Relaxed structures: R3m KNO3(11-20) on I-42d CuGaSe2(101)

4 cells of KNO3(11-20) on 3 of CuGaSe2(101), with [2-201] along [11-1]; the film is strained by +1.4% and −0.9% in the plane and +0.0% along its normal. The learned potential PET-MAD placed the film on the substrate, for up to three pairs of terminations. DFT then relaxed up to 6 Å on each side of the interface, with the rest of the substrate held and the rest of the film rigid, and the same atoms of each slab alone.

The interface (Cu30Ga30K28N28O84Se60), relaxed in r2SCAN+rVV10:
260
Lattice="-2.7971 6.1885 0 -13.9858 -6.1885 0 0 0 57.6" pbc="T T F"
Se -15.368 -0.883 6.927
Se -9.774 -0.883 6.927
Se -4.179 -0.883 6.927
Se -12.672 -3.274 7.939
Se -9.874 2.914 7.939
Se -4.28 2.914 7.939
Ga -14.379 0.838 8.116
Ga -8.784 0.838 8.116
Ga -3.19 0.838 8.116
Ga -11.201 -1.532 8.712
Ga -5.606 -1.532 8.712
Ga -2.809 4.657 8.712
Se -12.502 0.423 9.491
Se -6.907 0.423 9.491
Se -1.313 0.423 9.491
Cu -13.873 -3.852 9.932
Cu -11.076 2.336 9.932
Cu -5.482 2.336 9.932
Se -15.382 -2.083 10.629
Se -9.787 -2.083 10.629
Se -6.99 4.105 10.629
Cu -14.018 -0.21 11.245
Cu -8.424 -0.21 11.245
Cu -2.829 -0.21 11.245
Se -12.592 -4.522 11.863
Se -9.795 1.666 11.863
Se -4.201 1.666 11.863
Ga -11.189 -2.662 12.504
Ga -8.392 3.527 12.504
Ga -2.797 3.527 12.504
Se -12.609 -0.798 13.128
Se -7.015 -0.798 13.128
Se -4.217 5.39 13.128
Ga -13.986 -5.124 13.752
Ga -11.189 1.065 13.752
Ga -5.594 1.065 13.752
Se -9.79 -3.251 14.395
Se -6.993 2.938 14.395
Se -1.399 2.938 14.395
Cu -13.986 -1.397 14.999
Cu -8.392 -1.397 14.999
Cu -5.594 4.791 14.999
Se -15.363 0.466 15.623
Se -9.768 0.466 15.623
Se -4.174 0.466 15.623
Cu -11.189 -3.859 16.247
Cu -8.392 2.329 16.247
Cu -2.797 2.329 16.247
Se -12.587 -2.006 16.851
Se -6.993 -2.006 16.851
Se -4.196 4.183 16.851
Ga -11.189 -0.133 17.494
Ga -5.594 -0.133 17.494
Ga -2.797 6.055 17.494
Se -12.609 1.73 18.118
Se -7.014 1.73 18.118
Se -1.42 1.73 18.118
Ga -13.986 -2.595 18.742
Ga -8.392 -2.595 18.742
Ga -5.594 3.593 18.742
Se -15.384 -0.722 19.385
Se -9.79 -0.722 19.385
Se -4.196 -0.722 19.385
Cu -13.986 1.131 19.989
Cu -8.392 1.131 19.989
Cu -2.797 1.131 19.989
Se -12.566 -3.194 20.613
Se -9.768 2.994 20.613
Se -4.174 2.994 20.613
Cu -11.189 -1.331 21.237
Cu -5.594 -1.331 21.237
Cu -2.797 4.858 21.237
Se -12.587 0.523 21.841
Se -6.993 0.523 21.841
Se -1.399 0.523 21.841
Ga -13.986 -3.793 22.484
Ga -11.189 2.396 22.484
Ga -5.594 2.396 22.484
Se -15.406 -1.93 23.108
Se -9.812 -1.93 23.108
Se -7.014 4.259 23.108
Ga -13.986 -0.066 23.732
Ga -8.392 -0.066 23.732
Ga -2.797 -0.066 23.732
Se -12.587 -4.382 24.375
Se -9.79 1.806 24.375
Se -4.196 1.806 24.375
Cu -11.189 -2.529 24.98
Cu -8.392 3.66 24.98
Cu -2.797 3.66 24.98
Se -12.566 -0.665 25.603
Se -6.971 -0.665 25.603
Se -4.174 5.523 25.603
Cu -13.98 -4.997 26.237
Cu -5.596 1.19 26.214
Cu -11.173 1.186 26.25
Se -9.797 -3.149 26.822
Se -6.986 3.036 26.818
Se -1.394 3.052 26.813
Ga -13.984 -1.282 27.482
Ga -8.375 -1.319 27.463
Ga -5.602 4.901 27.454
Se -4.179 0.618 28.049
Se -12.566 -5.56 28.087
Se -9.737 0.59 28.083
Ga -2.741 2.458 28.733
Ga -11.116 -3.72 28.779
Ga -8.269 2.41 28.784
Se -6.901 -1.864 29.312
Se -4.149 4.378 29.326
Se -12.591 -1.84 29.392
Cu -11.513 0.266 29.528
Cu -5.913 0.279 29.544
Cu -0.365 0.355 29.543
Se -9.958 -4.371 30.723
Cu -5.786 3.566 30.71
Cu -8.409 -2.719 30.849
Cu -14.312 -2.526 30.758
Se -7.183 1.754 30.814
Se -1.72 1.806 30.762
O -3.394 -1.354 32.344
O -15.091 -1.323 32.355
O -8.145 -1.589 32.502
O -11.292 -1.054 32.666
K -9.236 0.746 33.321
K -4.83 0.795 33.281
O -6.567 -2.795 33.416
N -15.111 -2.026 33.418
K -0.514 0.419 33.389
O -4.855 3.501 33.435
N -5.784 4.342 33.438
O -14.369 -3.018 33.515
N -7.457 -1.926 33.508
K -13.297 0.656 33.587
O -10.611 -2.849 33.697
N -11.292 -1.806 33.668
O -15.865 -1.684 34.36
O -3.512 -1.468 34.507
O -7.682 -1.344 34.598
O -11.97 -1.479 34.686
O -2.717 1.445 34.956
O -6.993 1.618 34.971
O -12.696 -4.801 35.149
O -11.233 1.633 35.102
O -5.521 0.432 36.037
K -5.558 -2.365 36.101
O -1.352 0.185 36.08
O -9.786 0.363 36.115
N -2.271 1.035 36.053
N -6.522 1.19 36.053
K -4.1 3.68 36.127
N -12.173 -5.155 36.23
K -13.911 -2.505 36.217
K -9.736 -2.368 36.219
O -14.006 0.237 36.228
N -10.744 1.166 36.161
O -2.718 1.5 37.127
O -7.018 1.554 37.145
O -12.584 -4.677 37.314
O -11.191 1.547 37.268
O -16.075 -1.549 37.784
O -11.88 -1.549 37.784
O -7.684 -1.549 37.784
O -6.285 4.639 37.784
O -14.651 -2.794 38.877
O -10.456 -2.794 38.877
N -15.61 -1.974 38.876
N -11.415 -1.974 38.876
N -7.219 -1.974 38.876
K -13.23 0.665 38.877
K -9.035 0.665 38.877
K -4.839 0.665 38.877
K -0.643 0.665 38.877
O -9.057 3.395 38.877
O -4.861 3.395 38.877
N -5.82 4.214 38.876
O -16.075 -1.549 39.969
O -11.879 -1.549 39.969
O -7.684 -1.549 39.969
O -6.285 4.639 39.969
O -12.579 -4.643 40.503
O -11.18 1.545 40.503
O -6.985 1.545 40.503
O -2.789 1.545 40.503
N -12.114 -5.069 41.596
K -13.93 -2.429 41.596
K -9.734 -2.429 41.596
K -5.538 -2.429 41.596
O -13.952 0.301 41.596
O -9.756 0.301 41.596
O -5.561 0.301 41.596
O -1.365 0.301 41.596
N -10.715 1.12 41.596
N -6.52 1.12 41.596
N -2.324 1.12 41.596
K -4.139 3.759 41.596
O -12.579 -4.644 42.688
O -11.18 1.545 42.688
O -6.984 1.545 42.688
O -2.789 1.545 42.688
O -16.075 -1.549 43.222
O -11.88 -1.549 43.222
O -7.684 -1.549 43.222
O -6.285 4.639 43.222
O -14.652 -2.794 44.315
O -10.456 -2.794 44.315
N -15.61 -1.974 44.315
N -11.415 -1.974 44.315
N -7.219 -1.974 44.315
K -13.23 0.665 44.315
K -9.035 0.665 44.315
K -4.839 0.665 44.315
K -0.643 0.665 44.315
O -9.057 3.395 44.315
O -4.861 3.395 44.315
N -5.82 4.214 44.315
O -16.075 -1.549 45.408
O -11.879 -1.549 45.408
O -7.684 -1.549 45.408
O -6.285 4.639 45.408
O -12.587 -4.669 45.974
O -11.189 1.52 45.974
O -6.993 1.52 45.974
O -2.797 1.52 45.974
N -12.132 -5.079 47.065
K -13.916 -2.427 47.059
K -9.72 -2.427 47.059
K -5.525 -2.427 47.059
O -13.968 0.308 47.08
O -9.772 0.308 47.08
O -5.576 0.309 47.08
O -1.38 0.308 47.08
N -10.734 1.11 47.065
N -6.538 1.11 47.065
N -2.342 1.11 47.065
K -4.126 3.762 47.059
O -12.606 -4.651 48.142
O -11.208 1.537 48.142
O -7.012 1.537 48.142
O -2.816 1.537 48.142
O -11.901 -1.518 48.706
O -7.706 -1.518 48.706
O -3.51 -1.518 48.706
O -2.111 4.67 48.706
N -15.387 -1.73 49.723
N -11.192 -1.73 49.723
N -6.996 -1.73 49.723
N -5.597 4.459 49.723
O -14.701 -2.768 49.795
O -10.505 -2.768 49.795
O -6.309 -2.768 49.795
K -13.236 0.734 49.788
K -9.04 0.734 49.788
K -4.844 0.734 49.788
K -0.649 0.734 49.788
O -4.911 3.42 49.795
O -15.35 -0.877 50.639
O -11.154 -0.877 50.639
O -6.958 -0.877 50.639
O -2.762 -0.877 50.639
